Relaxed structures: amorphous Ta80Y14Zr6 oxide

A learned potential made each cell by melting and quenching, and DFT then relaxed it at 0 K.

A cell of the glass, with its volume free (O70Ta24Y4Zr2), relaxed in r2SCAN+rVV10:
100
Lattice="11.0328 0 0 0 11.0328 0 0 0 11.0328" pbc="T T T"
Ta 2.458 2.044 0.026
O 2.044 0.047 0.248
O 10.501 0.881 0.315
O 0.927 3.403 0.386
O 9.487 4.433 0.382
Ta 9.456 2.339 0.499
O 8.564 7.04 0.488
Ta 5.838 1.867 0.763
O 7.756 1.744 1.019
O 0.256 9.157 1.018
Ta 5.549 5.534 1.148
O 5.865 7.412 1.136
O 3.758 9.425 1.208
O 5.406 3.433 1.525
O 0.138 5.775 1.652
Ta 8.995 5.821 1.739
O 2.719 2.342 1.82
O 7.548 9.169 1.84
Ta 1.853 9.58 1.763
O 7.286 5.144 2.02
O 3.897 5.665 1.995
O 5.575 0.395 2.111
Ta 5.658 9.54 2.16
O 10.214 2.81 2.311
Y 1.336 3.785 2.667
O 2.111 7.828 2.677
O 9.409 0.051 2.943
O 9.349 7.08 3.125
O 1.686 10.731 3.215
O 4.526 8.54 3.359
Zr 0.418 6.876 3.494
Ta 3.805 6.843 3.62
Ta 10.164 1.499 3.715
Y 8.794 9.195 3.784
O 2.148 5.496 3.95
O 10.455 4.881 4.016
O 1.013 2.079 4.053
O 11.024 8.807 4.084
O 6.554 9.618 4.139
O 5.512 6.029 4.176
O 9.049 2.394 4.887
Ta 1.797 0.464 4.995
O 3.652 0.534 5.169
O 10.743 0.451 5.393
O 7.732 4.477 5.356
O 3.357 7.102 5.409
O 0.762 6.897 5.554
Ta 9.779 4.283 5.651
O 4.1 4.54 5.777
Ta 6.078 5.165 5.832
O 8.192 10.831 5.769
O 9.328 8.44 5.989
O 1.586 9.914 6.032
Ta 6.413 9.996 6.033
O 0.944 4.325 6.106
Ta 2.484 5.51 6.145
Ta 0.157 8.596 6.051
O 4.887 8.89 6.522
O 2.03 1.686 6.647
O 5.748 0.56 6.726
Ta 9.3 1.015 6.725
O 9.667 5.717 6.715
O 6.771 6.639 6.719
O 10.412 2.755 6.95
Ta 3.919 1.004 7.116
O 7.921 2.181 7.345
O 7.141 9.035 7.506
O 6.05 4.118 7.63
O 2.09 6.793 7.635
Ta 1.1 3.065 7.842
O 2.63 4.334 7.918
O 4.533 6.088 7.964
Ta 5.502 7.777 7.964
O 11.017 8.478 8.042
O 10.031 0.163 8.14
O 4.302 2.477 8.102
Y 8.797 7.234 8.05
O 3.451 10.843 8.395
Ta 7.599 3.4 8.778
Ta 4.432 4.304 8.843
O 8.242 5.086 8.857
O 0.175 4.244 9.015
Ta 1.305 7.415 9.155
O 1.425 1.863 9.269
O 4.418 8.463 9.285
O 6.893 7.516 9.418
O 9.036 2.514 9.716
O 10.586 6.703 9.737
O 1.929 8.998 9.917
O 6.284 2.774 10.046
Y 10.949 10.316 10.007
O 8.882 9.366 10.119
O 3.421 3.513 10.299
Zr 3.844 10.092 10.281
O 5.341 5.243 10.356
O 1.901 6.058 10.422
Ta 0.263 5.099 10.688
O 4.309 1.103 10.815
Ta 7.447 8.582 10.925
O 5.944 9.851 11.02

A cell of the glass, with its volume free (O70Ta24Y4Zr2), relaxed in r2SCAN+rVV10:
100
Lattice="11.28 0 0 0 11.28 0 0 0 11.28" pbc="T T T"
O 9.485 0.262 0.03
Ta 7.367 11.032 0.004
O 1.185 5.717 0.066
O 8.266 9.338 0.125
O 11.18 9.339 0.136
O 7.124 6.436 0.173
O 2.036 0.395 0.291
Ta 5.31 5.984 0.413
O 7.431 1.625 0.498
Ta 9.211 2.401 0.465
O 9.801 7.047 0.586
Ta 1.558 2.168 0.818
Ta 1.518 10.046 1.116
O 5.745 10.237 1.149
O 10.982 2.113 1.167
O 4.724 7.712 1.152
O 1.454 7.952 1.437
Ta 9.593 9.776 1.499
O 2.366 3.424 1.985
O 5.157 5.263 2.128
O 8.16 10.89 2.104
O 0.027 10.604 2.197
O 8.869 3.212 2.261
O 1.743 1.227 2.682
O 2.561 9.801 2.679
O 9.497 8.604 2.886
Y 6.379 10.317 3.317
Ta 1.988 7.924 3.424
O 1.21 6.181 3.64
Ta 2.828 2.498 3.69
O 4.785 2.482 3.812
Ta 5.125 4.556 3.851
Ta 8.96 3.893 3.979
O 3.219 4.501 4.018
O 6.881 3.736 4.079
O 10.841 3.994 4.205
O 8.721 5.71 4.195
O 6.883 8.465 4.263
Y 0.993 11.058 4.285
O 3.553 7.744 4.401
O 0.754 8.827 4.396
O 7.178 0.559 4.618
O 10.311 0.607 4.577
O 3.107 0.761 4.654
O 5.604 6.067 4.775
Y 8.936 7.735 4.784
Ta 1.134 4.831 4.957
O 1.662 2.913 5.115
O 4.826 9.902 5.156
O 8.589 2.612 5.441
Zr 6.424 2.222 5.484
Zr 5.374 7.889 5.469
Ta 8.958 0.59 5.788
O 8.829 9.92 6.006
O 5.083 3.862 6.064
Ta 3.733 11.059 6.156
O 2.565 5.343 6.271
O 0.047 5.667 6.27
O 1.913 10.674 6.474
O 4.965 1.169 6.671
O 7.149 7.403 6.796
O 7.319 1.226 7.112
O 9.79 7.674 7.057
O 1.366 8.119 7.127
Ta 4.091 4.951 7.193
O 4.749 6.81 7.276
O 9.933 0.853 7.38
O 6.731 9.847 7.559
Ta 0.224 6.888 7.79
Ta 8.503 8.957 7.773
O 4.1 10.559 8.038
Ta 6.074 0.217 8.257
Ta 6.48 6.696 8.475
O 3.318 3.803 8.554
O 1.321 5.456 8.62
Y 1.878 9.831 8.568
O 5.496 4.918 8.701
O 9.708 9.84 8.827
O 7.879 5.46 8.888
O 7.818 7.895 9.249
O 0.547 0.138 9.307
Ta 10.029 0.51 9.267
O 5.51 1.797 9.336
O 7.791 0.242 9.408
O 10.373 6.522 9.528
O 1.013 7.983 9.515
O 9.672 2.288 9.855
O 5.294 7.574 9.903
Ta 4.82 3.388 9.968
Ta 2.023 4.571 10.085
O 5.797 10.427 10.055
O 0.91 3.149 10.487
Ta 8.77 5.972 10.539
O 3.776 5.386 10.67
O 3.301 2.836 10.947
O 3.008 9.447 10.864
Ta 0.245 7.354 11.138
Ta 4.81 9.075 11.091
O 5.952 4.11 11.234
O 9.113 4.313 11.218

A cell of the glass, with its volume free (O70Ta24Y4Zr2), relaxed in r2SCAN+rVV10:
100
Lattice="11.1867 0 0 0 11.1867 0 0 0 11.1867" pbc="T T T"
O 0.219 0.577 0.124
Ta 7.954 6.033 0.088
Ta 7.672 9.961 0.107
O 7.249 0.355 0.978
Ta 1.471 10.397 0.957
O 0.583 5.605 1.188
O 3.513 2.017 1.314
O 8.841 4.844 1.282
Ta 2.182 6.55 1.278
O 8.727 8.877 1.336
O 5.785 9.387 1.282
O 10.905 3.152 1.437
Zr 4.809 0.064 1.538
O 5.838 3.377 1.486
O 3.273 4.979 1.616
O 1.583 8.542 1.62
O 6.943 6.747 1.727
O 3.933 7.506 2.111
Ta 4.191 3.484 2.27
O 3.058 10.362 2.316
Ta 10.403 4.792 2.434
O 0.54 11.155 2.5
O 10.011 6.681 2.644
Ta 5.769 7.949 2.59
Ta 8.919 8.151 3.073
O 1.86 6.873 3.239
O 5.334 0.937 3.297
Ta 2.806 8.693 3.378
O 7.166 8.734 3.616
O 9.926 9.46 3.797
O 3.359 2.628 3.887
O 4.596 9.154 3.935
O 5.368 3.947 3.981
O 0.489 4.882 3.954
O 9.209 4.442 4.13
O 5.491 6.778 4.299
O 1.38 9.549 4.334
Ta 0.003 11.037 4.31
O 9.607 0.987 4.397
Ta 4.918 2.023 4.788
O 8.621 6.989 4.887
Ta 1.392 6.158 4.99
O 3.087 5.089 5.179
O 2.768 7.768 5.28
O 1.264 0.76 5.395
O 6.821 2.037 5.35
Ta 5.178 5.308 5.366
Ta 8.182 0.803 5.612
O 0.214 7.513 5.598
Ta 8.766 5.277 5.74
O 7.625 10.28 5.796
O 10.76 10.035 6.008
O 4.175 0.959 6.102
Y 4.806 8.53 6.093
O 6.946 5.015 6.215
O 3.035 10.007 6.342
Ta 1.301 9.049 6.38
O 4.6 3.604 6.536
Y 9.064 8.594 6.478
O 1.049 5.164 6.734
Ta 2.69 4.136 6.934
O 4.62 6.362 6.87
Ta 2.464 0.598 6.993
O 1.919 2.504 7.146
O 9.458 3.974 7.172
O 9.598 6.433 7.173
O 8.866 1.134 7.294
O 6.893 8.153 7.39
O 1.85 7.933 7.731
O 1.162 10.587 7.873
O 10.108 9.114 8.329
O 4.351 8.675 8.386
Ta 9.195 2.569 8.536
Y 5.643 4.529 8.576
O 3.223 4.863 8.551
Ta 10.627 5.529 8.615
O 3.295 0.943 8.694
O 7.353 2.909 8.734
Zr 3.119 6.94 8.923
O 10.698 1.242 9.011
Ta 6.089 8.255 9.055
O 0.966 6.195 9.237
O 10.781 3.727 9.293
Ta 10.848 10.446 9.349
O 5.222 6.549 9.453
O 6.454 9.99 9.778
O 4.725 3.144 9.934
O 9.405 6.033 9.971
O 9.148 10.538 10.317
Ta 3.513 1.775 10.367
O 1.782 2.671 10.509
O 6.902 4.809 10.487
O 7.415 7.8 10.519
O 9.109 2.417 10.553
O 0.722 9.47 10.559
O 2.829 7.179 10.841
Ta 11.117 2.372 10.9
O 5.197 0.933 10.966
Y 6.873 2.441 11.027
O 2.918 11.126 11.184

A cell of the glass, with its volume free (O72Ta25Y5Zr), relaxed in r2SCAN+rVV10:
103
Lattice="11.3806 0 0 0 11.3806 0 0 0 11.3806" pbc="T T T"
O 9.09 2.4 0.072
O 3.644 0.395 0.204
O 6.253 0.607 0.324
O 3.547 6.995 0.384
O 10.542 9.076 0.588
Y 6.841 2.736 0.66
Ta 7.929 6.033 0.808
O 2.262 9.496 0.812
Ta 1.851 0.134 0.94
O 0.902 1.7 1.109
Ta 3.754 8.565 1.241
O 9.76 6.463 1.271
O 7.683 4.494 1.732
O 4.795 5.241 1.706
O 4.923 2.548 1.883
O 9.72 0.323 2.001
Y 10.498 2.461 2.039
O 7.468 7.474 2.1
O 5.346 9.459 2.161
Ta 10.428 9.863 2.309
O 0.708 10.65 2.284
O 2.329 3.82 2.412
Y 5.292 0.417 2.456
O 8.39 9.864 2.518
O 7.311 1.545 2.585
O 11.141 4.573 2.58
O 3.026 0.35 2.749
Ta 4.201 3.967 2.832
Ta 10.296 6.293 3.127
O 3.267 8.096 3.104
O 10.573 8.196 3.258
Ta 6.849 8.814 3.26
Ta 8.334 0.327 3.512
O 9.579 1.798 3.953
Ta 1.26 4.248 3.953
O 6.66 10.736 3.971
O 3.143 5.427 4.114
O 5.703 7.45 4.111
O 8.876 5.86 4.177
O 0.264 2.713 4.263
O 0.466 6.093 4.342
O 4.849 1.45 4.407
O 5.436 4.121 4.376
O 10.06 10.623 4.416
Ta 2.854 0.754 4.589
Ta 3.788 7.086 4.597
O 2.759 2.799 4.727
O 1.063 0.331 4.814
O 8.057 8.615 4.887
Y 6.955 5.792 5.335
O 3.648 10.569 5.448
Ta 10.744 1.19 5.469
O 8.472 0.646 5.729
Ta 5.202 2.718 5.819
Ta 9.372 9.517 5.911
O 1.395 4.528 6.005
O 2.592 7.587 5.975
O 7.083 3.625 6.127
O 4.926 6.503 6.221
O 10.49 8.178 6.325
O 9.847 2.608 6.457
Y 0.625 6.612 6.529
O 3.459 1.391 6.61
O 0.795 1.851 6.741
O 6.216 1.456 6.85
Ta 8.059 2.184 6.942
Ta 2.214 3.057 6.896
O 4.116 3.766 6.94
O 10.54 11.033 7.028
O 7.866 6.159 7.308
O 8.11 9.655 7.38
Ta 3.692 10.858 7.362
Zr 3.867 7.132 7.767
O 4.197 9.115 7.843
O 1.931 10.913 7.892
O 10.746 5.647 8.136
O 2.029 6.323 8.341
O 8.716 3.664 8.492
O 1.781 3.602 8.615
O 8.224 1.212 8.694
Ta 8.971 5.741 8.689
O 4.67 0.273 8.816
Ta 0.267 10.991 8.842
O 0.432 8.998 8.944
Ta 8.276 10.704 8.89
O 10.869 1.387 9.194
O 4.738 6.183 9.21
O 9.233 7.523 9.567
Ta 1.341 5.131 9.733
O 9.876 10.279 9.736
Ta 9.861 2.811 9.824
O 6.865 10.209 9.879
O 11.177 3.998 10.345
Ta 10.801 8.205 10.322
O 8.505 5.177 10.5
O 1.078 11.176 10.532
O 0.467 6.709 10.602
Ta 5.118 11.038 10.559
O 5.54 3.872 10.759
O 2.771 4.841 10.783
Ta 4.749 5.526 10.987
O 4.662 9.321 11.008
O 6.32 6.583 11.301

A cell of the glass, with its volume free (O70Ta24Y4Zr2), relaxed in r2SCAN+rVV10:
100
Lattice="11.0754 0 0 0 11.0754 0 0 0 11.0754" pbc="T T T"
O 9.734 2.147 0.05
Ta 2.93 0.784 0.159
Ta 9.618 5.943 0.37
O 8.567 7.55 0.4
Ta 5.055 3.551 0.682
O 5.383 5.57 0.842
O 6.86 9.694 0.924
O 9.501 10.359 0.864
O 3.044 7.082 0.977
Ta 10.688 1.138 1.293
O 0.101 6.473 1.448
O 3.053 10.345 1.43
O 3.751 2.244 1.581
O 2.115 4.637 1.573
Y 6.695 7.379 1.738
O 6.985 1.057 1.861
O 1.504 1.049 1.959
O 8.815 5.316 1.957
Ta 8.013 10.516 2.232
Ta 1.742 6.551 2.32
Ta 2.002 2.881 2.4
O 11.042 2.92 2.379
O 5.975 3.533 2.373
O 9.55 0.662 2.8
O 1.834 8.319 2.877
Ta 3.464 9.473 3.026
O 4.665 7.998 3.099
O 7.772 8.881 3.136
Ta 6.758 2.164 3.407
Y 9.899 4.435 3.627
O 4.878 10.701 3.584
O 2.962 5.974 3.818
O 6.532 6.442 3.762
O 8.38 2.823 4.044
O 0.539 5.786 3.965
O 2.601 2.819 4.082
O 7.394 0.29 4.261
O 0.562 0.842 4.634
Ta 4.813 6.284 4.58
O 2.572 9.966 4.644
O 5.514 2.039 4.801
Zr 9.617 1.087 4.921
O 9.855 10.07 4.959
O 4.85 4.563 5.054
Y 7.25 8.121 5.155
Ta 5.491 0.058 5.394
O 9.197 7.204 5.369
O 0.792 8.047 5.431
O 10.532 3.071 5.509
Ta 1.647 6.331 5.482
Ta 1.835 0.208 5.771
O 3.372 7.148 5.854
O 5.293 9.321 5.907
Y 3.766 2.998 6.05
O 3.79 0.665 6.051
O 1.824 4.46 6.058
Ta 10.179 8.605 6.061
O 5.734 6.885 6.245
O 9.159 0.819 6.813
O 1.775 1.917 6.761
O 8.197 9.341 6.808
O 6.529 0.502 6.985
Ta 0.531 3.376 7.061
O 0.853 10.476 7.17
O 0.931 6.384 7.319
Ta 4.464 7.934 7.425
O 5.117 2.912 7.818
Ta 8.066 10.82 7.939
O 10.156 4.252 7.984
O 10.367 8.334 7.952
O 2.686 8.346 8.073
O 5.349 9.187 8.494
O 1.829 3.898 8.559
O 11.017 2.02 8.655
O 7.995 2.471 8.739
O 4.593 6.59 8.747
Ta 1.024 7.58 8.788
Ta 0.653 0.193 8.98
O 9.736 10.84 9.124
Ta 6.074 2.188 9.164
O 2.489 0.567 9.328
O 7.821 9.264 9.41
O 6.704 0.359 9.479
Ta 9.49 3.32 9.509
O 0.717 9.346 9.663
O 2.126 6.307 9.885
O 10.615 7.118 10.077
O 8.596 4.827 10.218
Zr 9.643 8.994 10.214
Ta 5.957 9.711 10.244
Ta 1.762 4.305 10.321
O 4.565 1.994 10.452
O 6.5 3.431 10.591
O 3.763 4.499 10.561
O 10.981 4.497 10.667
Ta 4.143 6.472 10.66
O 4.456 10.656 10.68
O 5.416 7.912 10.911
O 0.724 0.321 10.973
O 1.89 2.572 11.061

A cell of the glass, with its volume free (O70Ta24Y4Zr2), relaxed in r2SCAN+rVV10:
100
Lattice="11.2227 0 0 0 11.2227 0 0 0 11.2227" pbc="T T T"
O 6.032 3.383 0.043
Ta 5.325 8.039 0.012
Ta 7.534 4.782 0.429
O 2.08 0.683 0.457
O 9.337 5.256 0.726
O 6.805 9.054 0.794
O 3.416 3.589 0.958
O 8.33 2.989 1.071
O 0.822 4.293 1.233
O 1.879 8.34 1.446
Ta 10.125 3.475 1.569
O 10.815 1.749 1.823
Ta 1.075 0.594 1.976
Y 6.473 2.091 1.995
O 5.072 7.715 2.037
O 0.08 10.2 2.039
O 6.535 4.484 2.268
Ta 2.628 4.092 2.545
Ta 6.989 8.532 2.614
O 4.772 0.833 2.653
O 8.054 0.878 2.676
O 7.83 6.936 2.704
O 3.572 5.749 2.774
O 2.069 2.171 3.02
O 10.967 7.292 3.015
Ta 0.827 8.735 3.069
O 9.854 4.029 3.255
O 2.235 10.991 3.28
O 8.259 9.638 3.47
O 4.159 3.365 3.685
Ta 4.134 7.33 3.847
Ta 3.525 1.099 3.926
O 1.323 4.77 3.86
O 2.532 8.283 3.857
Ta 5.847 4.457 4.04
Y 9.41 6.016 3.997
O 5.625 8.899 3.981
Ta 8.467 0.207 4.317
O 6.657 2.639 4.281
O 10.433 0.553 4.44
O 5.6 6.245 4.543
O 0.141 9.278 4.817
O 7.681 4.773 5.009
O 6.645 0.012 5.099
O 3.898 10.708 5.1
O 2.922 6.159 5.363
O 8.782 1.767 5.719
O 0.516 2.975 5.679
Ta 1.302 4.839 5.718
O 4.013 1.743 5.807
O 10.62 5.235 5.794
O 9.379 7.451 5.785
O 4.328 8.121 5.823
Ta 5.616 9.811 5.757
O 1.634 0.675 5.954
O 8.781 10.306 6.012
Ta 11.073 1.317 6.09
Ta 7.517 3.129 6.081
O 5.528 4.07 6.079
Ta 10.142 9.151 6.187
O 6.827 8.656 6.633
O 2.251 9.249 6.836
Ta 3.214 0.116 6.92
O 2.68 3.957 6.869
Ta 2.96 7.313 6.979
O 1.213 6.319 7.067
Ta 4.296 3.135 7.207
O 11.068 10.625 7.281
O 8.746 3.888 7.362
O 4.8 10.363 7.445
O 6.442 2.246 7.522
Zr 9.988 6.235 7.45
Zr 6.335 7.201 7.831
O 10.641 1.979 7.909
O 4.367 6.461 7.922
O 10.703 8.208 7.903
O 8.107 6.438 8.077
O 3.757 1.532 8.235
Ta 1.019 9.472 8.398
O 2.194 11.005 8.615
O 2.235 7.914 8.83
O 5.058 3.756 8.896
O 10.648 4.917 8.931
Ta 9.585 3.075 8.973
O 8.317 1.713 9.409
Ta 6.546 2.451 9.527
O 6.025 8.196 9.489
O 7.875 4.121 9.844
O 2.214 4.355 9.827
Y 3.625 0.25 10.253
O 5.673 1.04 10.341
O 0.936 9.478 10.295
Ta 0.633 4.79 10.529
O 10.61 3.159 10.632
Y 4.28 4.778 10.656
O 0.81 6.639 10.809
Ta 2.123 8.039 10.891
O 3.887 9.344 10.91
O 3.702 6.854 10.977
O 6.239 6.153 11.198
